Relaxed point defects in Y2RuSi (Amm2)

Each is one defect in a periodic cell, named by the atoms that it adds and removes. Nearby atoms may have rearranged, and its site needn't be the most stable one. Unless it was free, the lattice is the bulk crystal's, which may come from another functional.

One Y vacancy (Ru12Si12Y23), relaxed in r2SCAN:
47
Lattice="0 0 10.8256 7.6157 6.3817 -5.4128 -15.2314 0 -21.6512" pbc="T T T"
Y -5.785 6.309 -24.006
Y -7.615 4.224 -21.563
Ru -11.87 2.161 -19.502
Y -9.451 4.379 -18.551
Y -5.779 4.379 -18.551
Y -11.461 2.218 -16.327
Ru -7.615 6.181 -16.029
Si -13.365 0.046 -15.369
Si -9.294 4.376 -15.437
Si -5.935 4.376 -15.437
Ru -3.953 4.317 -13.983
Ru -11.457 0.07 -13.857
Ru -7.615 4.188 -13.717
Y -9.549 2.149 -13.217
Y -5.68 2.149 -13.217
Y 0.001 4.441 -10.909
Y -11.608 0.102 -10.787
Y -7.615 0.11 -10.783
Y -3.783 4.241 -10.791
Si -9.645 2.189 -9.825
Si -5.584 2.189 -9.825
Ru -3.36 2.161 -8.677
Ru -7.615 2.075 -8.447
Y -9.633 0.03 -7.819
Y -5.596 0.03 -7.819
Y -1.938 4.424 -7.767
Y 1.939 4.424 -7.767
Y -7.615 2.147 -5.509
Y -3.768 2.218 -5.501
Y 0.001 2.196 -5.351
Si -9.57 0.073 -4.585
Si -5.66 0.073 -4.585
Si -1.941 4.336 -4.551
Si 1.943 4.336 -4.551
Ru 3.954 4.317 -3.157
Ru -7.615 0.013 -3.09
Ru 0.001 4.333 -3.05
Ru -3.773 0.07 -3.032
Y -1.824 2.14 -2.359
Y 1.826 2.14 -2.359
Y 5.787 6.309 -2.355
Y -3.622 0.102 0.039
Y 3.784 4.241 0.035
Si -1.256 1.883 0.883
Si 1.257 1.883 0.883
Si -1.864 0.046 6.283
Ru 0.001 0.055 7.892

One Ru vacancy (Ru11Si12Y24), relaxed in r2SCAN:
47
Lattice="0 0 10.8256 7.6157 6.3817 -5.4128 -15.2314 0 -21.6512" pbc="T T T"
Y -7.616 4.32 -21.657
Ru -11.411 2.134 -19.275
Y -13.296 0 -18.629
Y -9.61 4.267 -18.637
Y -5.621 4.267 -18.637
Y -11.408 2.117 -16.26
Y -7.616 2.189 -16.322
Si -13.26 0 -15.375
Si -9.532 4.267 -15.4
Si -5.7 4.267 -15.4
Ru -3.795 4.248 -13.862
Ru -7.616 4.318 -13.871
Ru -11.328 0 -13.85
Y -9.488 2.157 -13.243
Y -5.744 2.157 -13.243
Y -11.36 0 -10.859
Y -3.793 4.265 -10.847
Si -9.498 2.146 -9.962
Si -5.733 2.146 -9.962
Ru -3.821 2.134 -8.449
Ru -7.616 2.226 -8.448
Y -9.505 0 -7.829
Y -5.726 0 -7.829
Y -1.872 4.225 -7.83
Y 1.872 4.225 -7.83
Y -3.823 2.117 -5.434
Si -9.455 0 -4.594
Si -5.776 0 -4.594
Si -1.883 4.236 -4.549
Si 1.883 4.236 -4.549
Ru -7.616 0 -3.03
Ru -3.903 0 -3.024
Ru 0 4.155 -3.035
Ru 3.795 4.248 -3.036
Y -1.995 2.115 -2.398
Y 1.995 2.115 -2.398
Y 0 4.193 -0.084
Y -7.616 0 -0.05
Y -3.871 0 -0.033
Y 3.793 4.265 -0.021
Y 0 0 0.09
Si -1.916 2.115 0.839
Si 1.916 2.115 0.839
Ru 0 2.063 2.367
Y -1.935 0 3.022
Y 0 2.062 5.407
Si -1.971 0 6.276

One Si vacancy (Ru12Si11Y24), relaxed in r2SCAN:
47
Lattice="0 0 10.8256 7.6157 6.3817 -5.4128 -15.2314 0 -21.6512" pbc="T T T"
Y -7.573 4.297 -21.606
Ru -11.457 2.134 -19.291
Y -13.327 0 -18.829
Y -9.535 4.225 -18.651
Y -11.467 2.084 -16.193
Si -5.712 4.232 -15.465
Si -9.455 4.254 -15.44
Ru -14.686 0 -14.19
Ru -11.969 0 -14.19
Ru -7.582 4.247 -13.878
Ru -3.842 4.247 -13.878
Y -5.712 2.145 -13.225
Y -9.505 2.157 -13.238
Y -15.175 0 -11.05
Y -11.48 0 -11.05
Y -0.054 4.319 -10.862
Y -3.851 4.297 -10.78
Si -9.584 2.127 -10.027
Si -5.712 2.101 -9.96
Ru -7.692 2.078 -8.491
Ru -3.732 2.078 -8.491
Y -9.622 0 -7.846
Y -5.712 0 -7.842
Y -5.712 4.08 -7.771
Y -1.889 4.225 -7.825
Y 1.904 4.237 -7.813
Y -7.67 2.063 -5.45
Y -3.754 2.063 -5.45
Si -1.969 4.254 -4.615
Si -5.712 0 -4.547
Si 1.904 4.281 -4.547
Si -9.644 0 -4.445
Ru -0.076 4.303 -3.078
Ru 3.884 4.303 -3.078
Ru -7.611 0 -3.038
Ru -3.812 0 -3.038
Y -1.919 2.157 -2.413
Y 1.904 2.301 -2.358
Y -7.62 0 -0.031
Y -3.804 0 -0.031
Y 3.862 4.319 -0.037
Si -1.839 2.127 0.798
Si 1.904 2.15 0.773
Ru 0.034 2.134 2.36
Y -1.801 0 2.98
Y 0.043 2.084 5.458
Si -1.779 0 6.38
